Relaxed surfaces of Fe3Ni (P4/mmm)

Miller indices refer to the conventional cell with roughly a = 2.5 Å, c = 7.2 Å. A slab's termination, or an adsorbate's site, needn't be the most stable one. Unless it was free, the lattice is the bulk crystal's, which may come from another functional.

A (102) slab (18 Fe and 6 Ni atoms, net moment 55.6 μB), relaxed in r2SCAN:
24
Lattice="2.498 0 0 0 8.9544 0 0 0 24.6069" pbc="T T F"
Fe 1.249 3.941 7.049
Fe 1.249 8.613 7.11
Ni 0 1.795 7.156
Fe 0 6.236 7.191
Ni 0 0.259 9.145
Fe 1.249 2.444 9.15
Fe 0 4.746 9.208
Fe 1.249 7.078 9.259
Fe 1.249 1.048 11.197
Fe 0 3.362 11.279
Fe 1.249 5.672 11.341
Ni 0 7.841 11.257
Fe 0 2.004 13.328
Ni 0 6.479 13.35
Fe 1.249 8.648 13.266
Fe 1.249 4.318 13.41
Fe 1.249 7.242 15.348
Fe 0 0.619 15.399
Fe 1.249 2.922 15.457
Ni 0 5.106 15.462
Fe 0 8.084 17.416
Ni 0 3.571 17.451
Fe 1.249 5.706 17.497
Fe 1.249 1.424 17.558

A (101) slab (30 Fe and 10 Ni atoms, net moment 92.5 μB), relaxed in r2SCAN:
40
Lattice="2.498 0 0 0 15.6794 0 0 0 25.9789" pbc="T T F"
Fe 0 0.002 7.242
Fe 1.249 13.463 7.673
Fe 1.249 5.752 7.831
Ni 0 3.621 8.287
Ni 0 11.381 8.263
Fe 1.249 1.555 8.83
Fe 1.249 9.293 8.757
Fe 0 7.144 9.474
Fe 0 14.914 9.483
Fe 1.249 4.836 10.035
Fe 1.249 12.626 9.984
Ni 0 2.724 10.616
Ni 0 10.49 10.555
Fe 1.249 0.668 11.251
Fe 1.249 8.489 11.273
Fe 0 14.08 11.793
Fe 0 6.264 11.86
Fe 1.249 11.817 12.301
Fe 1.249 4.005 12.375
Ni 0 1.93 12.989
Ni 0 9.77 12.989
Fe 1.249 15.535 13.604
Fe 1.249 7.723 13.678
Fe 0 13.276 14.119
Fe 0 5.46 14.186
Fe 1.249 3.192 14.728
Fe 1.249 11.05 14.706
Ni 0 1.136 15.363
Ni 0 9.05 15.424
Fe 1.249 14.704 15.944
Fe 1.249 6.914 15.995
Fe 0 4.625 16.495
Fe 0 12.396 16.505
Fe 1.249 2.305 17.149
Fe 1.249 10.247 17.222
Ni 0 0.239 17.692
Ni 0 8.158 17.716
Fe 1.249 13.788 18.148
Fe 1.249 6.076 18.306
Fe 0 3.858 18.737

A (203) slab (60 Fe and 20 Ni atoms, net moment 185.6 μB), relaxed in r2SCAN:
80
Lattice="2.498 0 0 0 33.2892 0 0 0 25.2924" pbc="T T F"
Fe 0 33.247 7.219
Fe 1.249 31.011 7.337
Fe 1.249 14.453 7.48
Ni 0 12.291 7.701
Ni 0 28.901 7.688
Fe 1.249 10.168 7.94
Fe 1.249 26.786 7.9
Fe 0 7.834 8.311
Fe 0 24.453 8.275
Fe 1.249 5.516 8.436
Fe 1.249 22.157 8.407
Ni 0 3.357 8.718
Ni 0 20.019 8.713
Fe 1.249 17.872 8.884
Fe 1.249 1.249 9.007
Fe 0 15.63 9.277
Fe 0 32.158 9.35
Fe 1.249 13.262 9.568
Fe 1.249 29.838 9.576
Ni 0 27.655 9.842
Ni 0 11.067 9.867
Fe 1.249 25.556 10.227
Fe 1.249 8.962 10.262
Fe 0 6.648 10.478
Fe 0 23.247 10.452
Fe 1.249 4.338 10.615
Fe 1.249 20.952 10.617
Ni 0 18.773 10.848
Ni 0 2.176 10.925
Fe 1.249 16.691 11.246
Fe 1.249 0.055 11.297
Fe 0 14.411 11.538
Fe 0 31.03 11.55
Fe 1.249 12.104 11.769
Fe 1.249 28.708 11.766
Ni 0 26.567 12.111
Ni 0 9.981 12.154
Fe 1.249 7.844 12.502
Fe 1.249 24.429 12.469
Fe 0 5.536 12.649
Fe 0 22.13 12.643
Fe 1.249 3.237 12.823
Fe 1.249 19.822 12.791
Ni 0 17.685 13.138
Ni 0 1.099 13.181
Fe 1.249 15.562 13.524
Fe 1.249 32.247 13.527
Fe 0 29.925 13.743
Fe 0 13.255 13.754
Fe 1.249 10.975 14.046
Fe 1.249 27.61 13.995
Ni 0 8.893 14.444
Ni 0 25.49 14.368
Fe 1.249 6.714 14.675
Fe 1.249 23.327 14.677
Fe 0 4.419 14.841
Fe 0 21.017 14.815
Fe 1.249 18.704 15.03
Fe 1.249 2.109 15.065
Ni 0 16.598 15.426
Ni 0 0.011 15.45
Fe 1.249 14.404 15.724
Fe 1.249 31.117 15.716
Fe 0 28.797 15.942
Fe 0 12.036 16.016
Fe 1.249 26.417 16.286
Fe 1.249 9.794 16.408
Ni 0 7.647 16.58
Ni 0 24.309 16.575
Fe 1.249 5.509 16.886
Fe 1.249 22.15 16.856
Fe 0 3.213 17.017
Fe 0 19.832 16.981
Fe 1.249 0.879 17.392
Fe 1.249 17.498 17.352
Ni 0 15.374 17.591
Ni 0 32.054 17.605
Fe 1.249 13.213 17.812
Fe 1.249 29.944 17.955
Fe 0 27.708 18.073

A (001) slab (6 Fe and 2 Ni atoms, net moment 18.4 μB), relaxed in r2SCAN with the first 4 atoms held:
8
Lattice="2.498 0 0 0 2.498 0 0 0 27.0532" pbc="T T F"
Fe 1.249 1.249 10.603
Fe 0 0 12.552
Fe 1.249 1.249 14.501
Ni 0 0 16.268
Fe 1.249 1.249 7.077
Ni 0 0 8.828
Fe 1.249 1.249 18.045
Fe 0 0 19.948

A (103) slab (36 Fe and 12 Ni atoms, net moment 111.3 μB), relaxed in r2SCAN:
48
Lattice="2.498 0 0 0 21.1073 0 0 0 24.6933" pbc="T T F"
Fe 0 0.281 7.241
Fe 1.249 2.472 7.618
Fe 1.249 13.009 7.697
Ni 0 15.091 8.017
Ni 0 4.552 8.081
Fe 1.249 17.194 8.186
Fe 1.249 6.667 8.32
Fe 0 8.868 8.774
Fe 0 19.334 8.766
Fe 1.249 11.028 9.292
Fe 1.249 0.485 9.373
Ni 0 2.625 9.73
Ni 0 13.173 9.747
Fe 1.249 4.77 10.145
Fe 1.249 15.333 10.065
Fe 0 17.579 10.486
Fe 0 7.03 10.553
Fe 1.249 9.304 11.056
Fe 1.249 19.807 11.077
Ni 0 0.84 11.478
Ni 0 11.419 11.483
Fe 1.249 2.961 11.902
Fe 1.249 13.547 11.888
Fe 0 15.805 12.302
Fe 0 5.213 12.391
Fe 1.249 7.471 12.805
Fe 1.249 18.057 12.792
Ni 0 9.599 13.21
Ni 0 20.179 13.215
Fe 1.249 1.212 13.616
Fe 1.249 11.715 13.638
Fe 0 13.989 14.14
Fe 0 3.439 14.207
Fe 1.249 16.248 14.548
Fe 1.249 5.685 14.628
Ni 0 7.845 14.946
Ni 0 18.393 14.963
Fe 1.249 20.534 15.32
Fe 1.249 9.991 15.401
Fe 0 1.684 15.928
Fe 0 12.151 15.919
Fe 1.249 14.352 16.374
Fe 1.249 3.825 16.507
Ni 0 16.467 16.612
Ni 0 5.928 16.677
Fe 1.249 8.01 16.997
Fe 1.249 18.547 17.076
Fe 0 20.738 17.453
